Relaxed structures from a DFT study of Bi on Al's site at the 1/2⟨110⟩ edge dislocation in Al (Fm-3m)

They can include metastable forms and reference structures, such as a clean host or a free molecule. Learned potentials proposed many of the starting structures, and made any amorphous part.

The defect in the dipole's cell (Al743Bi), relaxed in PBEsol with the first 504 atoms held:
744
Lattice="44.2214 0 0 0.0733 27.8419 2.4589 0 0 9.8355" pbc="T T T"
Al 5.705 1.381 0.748
Al 17.616 1.38 0.744
Al 8.663 1.494 0.717
Al 11.652 1.538 0.703
Al 14.649 1.497 0.713
Al 23.516 1.069 0.798
Al 2.763 1.239 0.775
Al 20.571 1.227 0.774
Al 29.549 7.71 0.784
Al 32.38 7.662 0.786
Al 35.214 7.672 0.785
Al 38.047 7.735 0.78
Al 26.724 7.805 0.781
Al 40.875 7.838 0.775
Al 23.913 7.932 0.781
Al 43.688 7.966 0.775
Al 2.254 8.104 0.787
Al 21.132 8.079 0.795
Al 18.395 8.247 0.841
Al 4.997 8.258 0.827
Al 7.69 8.405 0.917
Al 15.707 8.394 0.939
Al 10.361 8.413 1.019
Al 13.035 8.398 1.031
Al 7.086 3.719 1.524
Al 16.238 3.718 1.517
Al 10.112 3.793 1.476
Al 13.195 3.79 1.47
Al 27.994 3.139 1.628
Al 25.085 3.265 1.61
Al 42.499 3.298 1.605
Al 1.188 3.435 1.587
Al 22.164 3.411 1.589
Al 4.118 3.578 1.564
Al 19.221 3.568 1.561
Al 30.992 10.008 1.591
Al 33.796 9.988 1.591
Al 36.602 10.023 1.591
Al 28.193 10.083 1.593
Al 39.405 10.11 1.591
Al 25.406 10.202 1.598
Al 42.198 10.234 1.595
Al 0.751 10.38 1.605
Al 22.637 10.352 1.61
Al 3.505 10.539 1.625
Al 19.889 10.521 1.634
Al 22.864 17.443 1.628
Al 3.306 17.599 1.646
Al 20.097 17.596 1.641
Al 6.101 17.719 1.649
Al 17.312 17.719 1.646
Al 8.904 17.8 1.65
Al 11.71 17.828 1.65
Al 14.514 17.8 1.649
Al 6.241 10.697 1.658
Al 17.155 10.689 1.668
Al 8.977 10.79 1.696
Al 11.7 10.8 1.716
Al 14.421 10.78 1.704
Al 11.655 6.036 2.095
Al 8.524 6.027 2.199
Al 14.783 6.018 2.173
Al 5.454 5.922 2.335
Al 17.883 5.912 2.322
Al 32.364 5.342 2.441
Al 29.497 5.393 2.436
Al 38.097 5.42 2.431
Al 26.625 5.492 2.425
Al 40.967 5.527 2.42
Al 23.745 5.62 2.411
Al 43.842 5.652 2.407
Al 2.512 5.784 2.388
Al 20.845 5.761 2.386
Al 26.855 12.482 2.41
Al 24.095 12.63 2.425
Al 43.51 12.657 2.426
Al 2.047 12.819 2.445
Al 21.346 12.799 2.448
Al 1.468 26.739 2.443
Al 22.008 26.727 2.445
Al 4.394 26.88 2.424
Al 19.069 26.879 2.423
Al 7.321 27.003 2.404
Al 16.133 27.007 2.401
Al 4.802 12.976 2.467
Al 18.598 12.964 2.473
Al 7.563 13.094 2.491
Al 10.326 13.146 2.512
Al 13.083 13.143 2.515
Al 15.841 13.085 2.497
Al 21.592 19.866 2.459
Al 4.633 19.992 2.464
Al 18.784 19.995 2.46
Al 7.463 20.091 2.46
Al 10.297 20.148 2.455
Al 13.13 20.15 2.454
Al 15.961 20.096 2.456
Al 24.955 26.569 2.469
Al 22.045 1.147 3.245
Al 1.297 1.166 3.244
Al 4.233 1.311 3.221
Al 19.095 1.305 3.219
Al 7.181 1.444 3.191
Al 16.135 1.446 3.186
Al 10.153 1.526 3.166
Al 13.155 1.528 3.164
Al 30.964 7.679 3.245
Al 33.797 7.66 3.245
Al 36.631 7.697 3.241
Al 28.135 7.753 3.241
Al 39.463 7.782 3.236
Al 25.316 7.866 3.239
Al 42.284 7.9 3.233
Al 0.865 8.034 3.237
Al 22.517 8.003 3.244
Al 25.527 14.91 3.235
Al 24.986 0.992 3.268
Al 3.632 8.179 3.261
Al 19.757 8.16 3.271
Al 6.349 8.34 3.325
Al 17.047 8.333 3.343
Al 0.611 15.098 3.266
Al 22.78 15.08 3.26
Al 20.027 15.244 3.281
Al 3.373 15.255 3.282
Al 6.145 15.385 3.292
Al 17.263 15.379 3.293
Al 8.927 15.467 3.3
Al 11.709 15.494 3.305
Al 14.488 15.464 3.302
Al 23.22 22.108 3.301
Al 3.112 22.243 3.283
Al 20.329 22.245 3.282
Al 5.983 22.359 3.272
Al 8.851 22.444 3.263
Al 14.583 22.448 3.261
Al 17.453 22.364 3.269
Al 11.717 22.477 3.258
Al 9.027 8.428 3.433
Al 11.697 8.394 3.499
Al 14.37 8.41 3.452
Al 11.652 3.796 3.923
Al 2.65 3.506 4.036
Al 20.697 3.488 4.035
Al 17.735 3.647 4
Al 5.596 3.651 4.005
Al 8.59 3.769 3.958
Al 14.726 3.768 3.95
Al 32.394 9.991 4.05
Al 35.199 9.999 4.049
Al 38.005 10.061 4.05
Al 26.541 3.199 4.078
Al 23.627 3.337 4.059
Al 43.952 3.366 4.055
Al 29.592 10.04 4.051
Al 26.798 10.138 4.054
Al 40.803 10.168 4.051
Al 24.019 10.274 4.062
Al 43.587 10.305 4.057
Al 21.261 10.434 4.079
Al 2.13 10.458 4.072
Al 4.874 10.62 4.099
Al 18.521 10.609 4.109
Al 15.787 10.747 4.146
Al 7.609 10.757 4.136
Al 24.239 17.359 4.075
Al 1.915 17.529 4.102
Al 21.483 17.522 4.095
Al 4.702 17.663 4.107
Al 18.706 17.662 4.103
Al 7.502 17.765 4.108
Al 10.307 17.821 4.109
Al 13.113 17.821 4.108
Al 15.914 17.766 4.107
Al 21.895 24.46 4.102
Al 4.472 24.598 4.084
Al 18.979 24.6 4.082
Al 7.372 24.71 4.068
Al 16.072 24.715 4.065
Al 10.271 24.779 4.057
Al 13.17 24.782 4.056
Al 10.341 10.801 4.169
Al 13.059 10.794 4.173
Al 10.096 6.039 4.586
Al 13.213 6.032 4.57
Al 6.968 5.985 4.738
Al 16.353 5.978 4.715
Al 19.376 5.836 4.822
Al 3.973 5.853 4.828
Al 11.724 27.094 4.846
Al 33.797 5.339 4.899
Al 28.062 5.438 4.89
Al 30.931 5.361 4.898
Al 36.663 5.38 4.894
Al 39.532 5.47 4.885
Al 25.187 5.554 4.878
Al 42.403 5.588 4.873
Al 1.063 5.718 4.858
Al 22.299 5.689 4.859
Al 28.239 12.423 4.863
Al 25.473 12.552 4.875
Al 42.129 12.58 4.878
Al 0.669 12.738 4.894
Al 22.72 12.714 4.894
Al 3.424 12.899 4.914
Al 19.973 12.884 4.919
Al 6.181 13.042 4.938
Al 17.221 13.032 4.944
Al 22.986 19.793 4.912
Al 3.223 19.931 4.925
Al 20.191 19.933 4.919
Al 6.047 20.046 4.921
Al 17.374 20.05 4.917
Al 8.88 20.126 4.916
Al 14.546 20.129 4.914
Al 11.713 20.156 4.913
Al 23.481 26.648 4.915
Al 2.931 26.811 4.892
Al 20.538 26.804 4.893
Al 5.857 26.946 4.872
Al 17.601 26.947 4.871
Al 8.787 27.05 4.854
Al 14.664 27.054 4.852
Al 8.945 13.128 4.961
Al 14.462 13.121 4.967
Al 11.705 13.151 4.976
Al 8.663 1.494 5.635
Al 11.652 1.538 5.621
Al 14.649 1.497 5.631
Al 23.516 1.069 5.716
Al 2.763 1.239 5.692
Al 20.571 1.227 5.692
Al 5.705 1.381 5.666
Al 17.616 1.38 5.662
Al 29.549 7.71 5.702
Al 32.38 7.662 5.704
Al 35.214 7.672 5.702
Al 38.047 7.735 5.698
Al 26.724 7.805 5.698
Al 40.875 7.838 5.693
Al 23.913 7.932 5.698
Al 43.688 7.966 5.693
Al 2.254 8.104 5.704
Al 21.132 8.079 5.712
Al 4.997 8.258 5.745
Al 24.154 14.994 5.707
Al 1.99 15.178 5.734
Al 21.405 15.164 5.73
Al 4.758 15.325 5.746
Al 18.647 15.317 5.747
Al 21.772 22.178 5.749
Al 4.548 22.304 5.736
Al 18.89 22.308 5.734
Al 7.418 22.407 5.726
Al 16.018 22.412 5.723
Al 10.284 22.468 5.719
Al 13.15 22.47 5.718
Al 18.395 8.247 5.759
Al 7.69 8.405 5.835
Al 7.536 15.433 5.756
Al 15.876 15.428 5.757
Al 10.318 15.488 5.762
Al 13.099 15.486 5.763
Al 10.361 8.413 5.937
Al 13.035 8.397 5.948
Al 15.707 8.394 5.856
Al 7.086 3.719 6.442
Al 16.238 3.718 6.435
Al 10.112 3.792 6.393
Al 13.195 3.789 6.388
Al 27.994 3.139 6.546
Al 25.085 3.265 6.528
Al 42.499 3.298 6.522
Al 1.188 3.435 6.505
Al 22.164 3.411 6.507
Al 4.118 3.578 6.481
Al 19.221 3.568 6.479
Al 30.992 10.008 6.509
Al 33.796 9.988 6.508
Al 36.602 10.023 6.508
Al 28.193 10.083 6.511
Al 39.405 10.11 6.509
Al 25.406 10.202 6.516
Al 42.198 10.234 6.512
Al 0.751 10.38 6.522
Al 22.637 10.352 6.528
Al 3.505 10.539 6.543
Al 22.864 17.443 6.545
Al 20.435 24.532 6.55
Al 5.922 24.658 6.534
Al 17.525 24.662 6.532
Al 8.822 24.752 6.52
Al 11.72 24.79 6.514
Al 14.621 24.756 6.518
Al 19.889 10.521 6.552
Al 6.241 10.697 6.576
Al 17.155 10.689 6.586
Al 8.977 10.79 6.614
Al 11.7 10.8 6.634
Al 14.421 10.78 6.622
Al 3.306 17.599 6.564
Al 20.097 17.596 6.559
Al 6.101 17.719 6.567
Al 17.312 17.719 6.564
Al 8.904 17.8 6.567
Al 11.71 17.828 6.567
Al 14.514 17.8 6.566
Al 23.359 24.385 6.572
Al 3.02 24.534 6.551
Al 11.655 6.036 7.013
Al 8.525 6.027 7.116
Al 14.782 6.018 7.09
Al 17.883 5.912 7.24
Al 38.097 5.42 7.349
Al 26.625 5.492 7.343
Al 40.967 5.527 7.338
Al 23.745 5.62 7.328
Al 43.842 5.652 7.325
Al 2.512 5.784 7.306
Al 20.845 5.761 7.304
Al 5.454 5.922 7.253
Al 26.855 12.481 7.327
Al 24.095 12.63 7.343
Al 43.51 12.657 7.344
Al 4.394 26.88 7.342
Al 19.069 26.879 7.341
Al 7.321 27.003 7.321
Al 16.133 27.007 7.319
Al 10.255 27.081 7.307
Al 13.195 27.084 7.307
Al 32.364 5.342 7.358
Al 29.497 5.393 7.354
Al 2.047 12.819 7.362
Al 21.346 12.799 7.365
Al 4.802 12.976 7.385
Al 18.598 12.964 7.391
Al 7.563 13.094 7.408
Al 10.326 13.146 7.43
Al 13.083 13.143 7.433
Al 15.841 13.085 7.415
Al 21.592 19.866 7.376
Al 4.633 19.992 7.382
Al 18.784 19.995 7.377
Al 7.463 20.091 7.377
Al 10.297 20.148 7.373
Al 13.13 20.15 7.372
Al 15.961 20.096 7.374
Al 24.955 26.569 7.387
Al 1.468 26.739 7.361
Al 22.008 26.727 7.363
Al 4.233 1.311 8.139
Al 19.095 1.305 8.136
Al 7.181 1.444 8.108
Al 16.135 1.446 8.104
Al 10.153 1.526 8.083
Al 13.154 1.528 8.081
Al 24.986 0.992 8.185
Al 22.045 1.147 8.163
Al 1.297 1.166 8.161
Al 30.964 7.68 8.162
Al 33.797 7.66 8.162
Al 36.631 7.697 8.159
Al 28.135 7.753 8.158
Al 39.463 7.782 8.153
Al 25.316 7.866 8.156
Al 42.284 7.9 8.15
Al 0.865 8.034 8.155
Al 22.518 8.003 8.161
Al 3.632 8.179 8.178
Al 19.757 8.159 8.188
Al 6.349 8.34 8.242
Al 25.527 14.91 8.153
Al 0.611 15.098 8.184
Al 22.78 15.08 8.178
Al 20.027 15.244 8.198
Al 3.373 15.255 8.199
Al 6.145 15.385 8.21
Al 17.263 15.379 8.211
Al 8.927 15.467 8.218
Al 11.709 15.494 8.223
Al 14.488 15.464 8.22
Al 23.22 22.108 8.219
Al 3.112 22.243 8.201
Al 20.329 22.245 8.2
Al 5.983 22.359 8.19
Al 8.851 22.444 8.18
Al 14.583 22.448 8.178
Al 17.453 22.364 8.187
Al 11.717 22.477 8.176
Al 17.047 8.334 8.26
Al 9.026 8.428 8.35
Al 11.697 8.394 8.416
Al 14.37 8.41 8.369
Al 11.652 3.796 8.841
Al 17.735 3.647 8.917
Al 5.597 3.651 8.922
Al 8.59 3.769 8.875
Al 14.726 3.768 8.867
Al 26.541 3.199 8.996
Al 23.627 3.337 8.976
Al 43.952 3.366 8.972
Al 2.649 3.506 8.953
Al 20.697 3.488 8.953
Al 29.592 10.04 8.968
Al 32.394 9.991 8.967
Al 35.199 9.999 8.967
Al 26.798 10.138 8.971
Al 38.005 10.061 8.967
Al 40.803 10.168 8.969
Al 24.019 10.274 8.979
Al 43.587 10.305 8.975
Al 21.261 10.434 8.996
Al 2.13 10.458 8.99
Al 4.874 10.62 9.017
Al 18.522 10.609 9.026
Al 24.239 17.359 8.993
Al 1.915 17.529 9.019
Al 21.483 17.522 9.012
Al 4.702 17.663 9.024
Al 18.706 17.662 9.021
Al 7.502 17.765 9.025
Al 10.307 17.821 9.026
Al 13.113 17.821 9.025
Al 15.914 17.766 9.024
Al 21.895 24.46 9.019
Al 4.472 24.598 9.001
Al 18.979 24.6 8.999
Al 7.372 24.71 8.985
Al 16.072 24.715 8.983
Al 10.271 24.779 8.975
Al 13.17 24.782 8.974
Al 15.787 10.747 9.063
Al 7.609 10.757 9.053
Al 10.341 10.801 9.086
Al 13.059 10.794 9.09
Al 10.095 6.039 9.503
Al 13.213 6.032 9.488
Al 16.352 5.978 9.631
Al 19.376 5.836 9.739
Al 3.973 5.853 9.745
Al 6.968 5.985 9.654
Al 33.797 5.339 9.816
Al 28.062 5.438 9.807
Al 30.931 5.361 9.815
Al 36.663 5.38 9.811
Al 39.532 5.47 9.802
Al 25.187 5.554 9.795
Al 42.403 5.588 9.79
Al 1.063 5.718 9.775
Al 22.299 5.689 9.777
Al 28.239 12.423 9.78
Al 25.473 12.552 9.792
Al 42.129 12.58 9.795
Al 0.669 12.738 9.811
Al 22.72 12.714 9.812
Al 3.424 12.899 9.832
Al 19.973 12.884 9.837
Al 22.986 19.793 9.829
Al 3.223 19.932 9.842
Al 20.191 19.933 9.836
Al 6.047 20.046 9.838
Al 17.374 20.05 9.834
Al 8.88 20.126 9.833
Al 14.546 20.129 9.831
Al 11.713 20.156 9.83
Al 23.481 26.648 9.833
Al 2.931 26.811 9.81
Al 20.538 26.804 9.81
Al 5.857 26.946 9.79
Al 17.601 26.948 9.788
Al 8.787 27.05 9.771
Al 11.724 27.094 9.764
Al 14.664 27.054 9.77
Al 6.181 13.042 9.855
Al 17.221 13.032 9.861
Al 8.945 13.128 9.878
Al 14.462 13.122 9.884
Al 11.705 13.151 9.893
Al 24.154 14.994 10.624
Al 21.405 15.164 10.648
Al 7.418 22.407 10.643
Al 16.018 22.412 10.64
Al 10.284 22.468 10.636
Al 13.15 22.47 10.635
Al 1.99 15.178 10.651
Al 4.758 15.325 10.664
Al 18.647 15.317 10.664
Al 7.536 15.433 10.673
Al 15.876 15.428 10.674
Al 10.318 15.488 10.68
Al 13.099 15.486 10.681
Al 21.772 22.178 10.667
Al 4.548 22.304 10.654
Al 18.89 22.308 10.651
Al 17.525 24.662 11.449
Al 8.822 24.751 11.437
Al 11.72 24.79 11.431
Al 14.621 24.756 11.435
Al 23.359 24.385 11.489
Al 3.02 24.534 11.468
Al 20.435 24.532 11.468
Al 5.922 24.658 11.452
Al 10.255 27.081 12.225
Al 13.195 27.084 12.224
Al 32.322 0.722 0.823
Al 35.254 0.701 0.823
Al 29.375 0.816 0.827
Al 38.187 0.815 0.804
Al 26.444 0.931 0.817
Al 41.128 0.961 0.801
Al 44.057 1.099 0.792
Al 33.796 16.92 1.54
Al 33.798 3.018 1.628
Al 30.9 3.057 1.629
Al 36.69 3.063 1.62
Al 39.59 3.171 1.61
Al 31.082 17.008 1.565
Al 36.553 16.951 1.561
Al 28.352 17.12 1.588
Al 39.273 17.134 1.603
Al 25.615 17.277 1.609
Al 42.005 17.297 1.626
Al 0.535 17.453 1.638
Al 35.142 19.171 2.282
Al 32.501 19.362 2.282
Al 35.23 5.351 2.436
Al 32.4 12.312 2.401
Al 35.189 12.317 2.401
Al 29.622 12.373 2.403
Al 37.977 12.381 2.407
Al 40.751 12.503 2.414
Al 29.826 19.406 2.359
Al 37.804 19.407 2.377
Al 27.125 19.557 2.418
Al 40.513 19.576 2.438
Al 24.378 19.711 2.448
Al 43.26 19.728 2.461
Al 1.824 19.864 2.466
Al 33.852 26.225 2.49
Al 30.828 26.337 2.501
Al 36.833 26.29 2.467
Al 27.878 26.443 2.49
Al 39.826 26.462 2.463
Al 42.769 26.605 2.455
Al 33.798 14.621 3.204
Al 31.035 14.67 3.208
Al 36.568 14.655 3.217
Al 28.277 14.77 3.22
Al 39.333 14.776 3.231
Al 33.792 0.7 3.278
Al 30.833 0.782 3.293
Al 36.716 0.752 3.269
Al 27.908 0.871 3.284
Al 39.669 0.901 3.268
Al 42.594 1.031 3.258
Al 42.082 14.936 3.251
Al 38.725 21.838 3.349
Al 26.096 21.96 3.325
Al 41.606 21.983 3.307
Al 0.258 22.114 3.293
Al 29.035 21.833 3.386
Bi 35.377 21.85 3.395
Al 32.036 21.752 3.524
Al 35.172 16.932 4.023
Al 32.445 16.972 4.012
Al 37.914 17.034 4.044
Al 29.714 17.051 4.035
Al 32.353 3.028 4.089
Al 35.244 3.036 4.082
Al 29.444 3.102 4.09
Al 38.137 3.111 4.073
Al 41.046 3.239 4.067
Al 26.982 17.195 4.059
Al 40.637 17.217 4.075
Al 43.379 17.375 4.092
Al 27.728 24.173 4.145
Al 39.997 24.203 4.127
Al 24.807 24.312 4.123
Al 42.9 24.336 4.11
Al 1.578 24.469 4.099
Al 30.662 24.068 4.176
Al 37.105 24.102 4.195
Al 33.605 24.042 4.267
Al 33.809 19.334 4.745
Al 36.491 19.284 4.814
Al 31.153 19.353 4.78
Al 31.013 12.338 4.862
Al 33.796 12.307 4.862
Al 36.582 12.343 4.866
Al 39.363 12.439 4.87
Al 28.474 19.476 4.85
Al 39.15 19.505 4.873
Al 25.754 19.633 4.896
Al 41.881 19.654 4.91
Al 0.427 19.797 4.924
Al 35.346 26.211 4.933
Al 38.384 26.418 4.942
Al 26.408 26.507 4.937
Al 41.311 26.54 4.92
Al 44.235 26.674 4.908
Al 32.277 26.324 4.975
Al 29.339 26.391 4.958
Al 32.324 0.72 5.741
Al 35.254 0.723 5.722
Al 29.373 0.818 5.749
Al 38.187 0.815 5.723
Al 26.445 0.931 5.736
Al 41.13 0.962 5.723
Al 44.056 1.098 5.71
Al 32.42 14.649 5.663
Al 35.183 14.639 5.674
Al 29.655 14.713 5.672
Al 37.948 14.721 5.685
Al 26.902 14.837 5.688
Al 40.707 14.855 5.7
Al 43.457 15.015 5.718
Al 1.689 22.179 5.746
Al 27.555 21.893 5.808
Al 40.165 21.914 5.778
Al 24.646 22.03 5.767
Al 43.045 22.049 5.757
Al 30.513 21.776 5.898
Al 37.176 21.757 5.961
Al 33.638 21.741 6.127
Al 33.798 3.018 6.548
Al 30.902 3.054 6.548
Al 36.69 3.062 6.539
Al 39.589 3.169 6.529
Al 31.081 17 6.482
Al 33.815 16.983 6.471
Al 36.537 17.006 6.499
Al 28.35 17.118 6.506
Al 39.273 17.129 6.52
Al 25.614 17.276 6.528
Al 42.006 17.296 6.542
Al 0.535 17.452 6.557
Al 35.4 23.92 6.602
Al 29.195 24.118 6.625
Al 38.525 24.123 6.604
Al 26.267 24.238 6.59
Al 41.444 24.271 6.58
Al 0.127 24.403 6.563
Al 32.134 24.022 6.656
Al 32.482 19.333 7.212
Al 35.15 19.426 7.186
Al 32.402 12.316 7.318
Al 35.189 12.317 7.322
Al 29.623 12.373 7.321
Al 37.975 12.385 7.325
Al 40.749 12.505 7.332
Al 29.817 19.404 7.278
Al 37.82 19.394 7.315
Al 27.121 19.556 7.337
Al 35.231 5.347 7.355
Al 40.516 19.576 7.354
Al 24.377 19.712 7.366
Al 43.261 19.728 7.379
Al 1.823 19.864 7.384
Al 33.836 26.229 7.376
Al 30.817 26.343 7.432
Al 36.849 26.295 7.368
Al 27.877 26.445 7.407
Al 39.837 26.467 7.392
Al 42.77 26.606 7.373
Al 33.8 14.638 8.12
Al 31.036 14.671 8.125
Al 36.566 14.671 8.135
Al 28.277 14.769 8.139
Al 39.33 14.782 8.149
Al 33.79 0.701 8.202
Al 30.851 0.763 8.204
Al 36.718 0.755 8.189
Al 27.909 0.87 8.204
Al 39.657 0.886 8.181
Al 42.593 1.03 8.176
Al 42.082 14.935 8.168
Al 26.096 21.961 8.241
Al 41.608 21.985 8.223
Al 0.258 22.115 8.21
Al 29.032 21.836 8.309
Al 38.728 21.834 8.256
Al 31.992 21.75 8.396
Al 35.396 21.777 8.539
Al 32.448 16.977 8.931
Al 35.174 16.988 8.929
Al 32.352 3.028 9.007
Al 35.243 3.028 9.006
Al 29.447 3.097 9.005
Al 38.138 3.112 8.992
Al 41.044 3.234 8.983
Al 29.717 17.052 8.953
Al 37.907 17.055 8.969
Al 26.984 17.195 8.977
Al 40.636 17.215 8.992
Al 43.377 17.375 9.01
Al 33.725 23.97 9.022
Al 36.994 24.03 9.005
Al 24.809 24.312 9.041
Al 42.897 24.336 9.029
Al 1.576 24.47 9.017
Al 30.682 24.074 9.111
Al 27.73 24.174 9.064
Al 39.974 24.2 9.055
Al 33.829 19.364 9.638
Al 31.16 19.356 9.699
Al 36.471 19.369 9.712
Al 31.01 12.334 9.778
Al 33.795 12.306 9.776
Al 36.583 12.341 9.78
Al 39.366 12.435 9.786
Al 28.479 19.479 9.77
Al 39.157 19.495 9.792
Al 25.756 19.634 9.814
Al 41.883 19.654 9.828
Al 0.427 19.798 9.841
Al 35.342 26.285 9.797
Al 38.337 26.382 9.841
Al 41.304 26.536 9.839
Al 44.231 26.674 9.825
Al 32.337 26.282 9.871
Al 29.344 26.389 9.879
Al 26.412 26.506 9.855
Al 32.411 14.632 10.576
Al 35.182 14.632 10.577
Al 29.655 14.715 10.591
Al 37.956 14.704 10.597
Al 26.902 14.837 10.605
Al 40.709 14.856 10.618
Al 43.458 15.015 10.636
Al 37.293 21.78 10.69
Al 27.555 21.895 10.726
Al 40.182 21.914 10.696
Al 24.647 22.03 10.686
Al 43.049 22.051 10.676
Al 1.689 22.179 10.664
Al 30.528 21.787 10.824
Al 33.491 21.776 10.795
Al 35.379 24.035 11.318
Al 29.209 24.114 11.539
Al 38.472 24.127 11.513
Al 26.269 24.239 11.509
Al 41.434 24.269 11.496
Al 0.126 24.404 11.481
Al 32.208 24.042 11.572
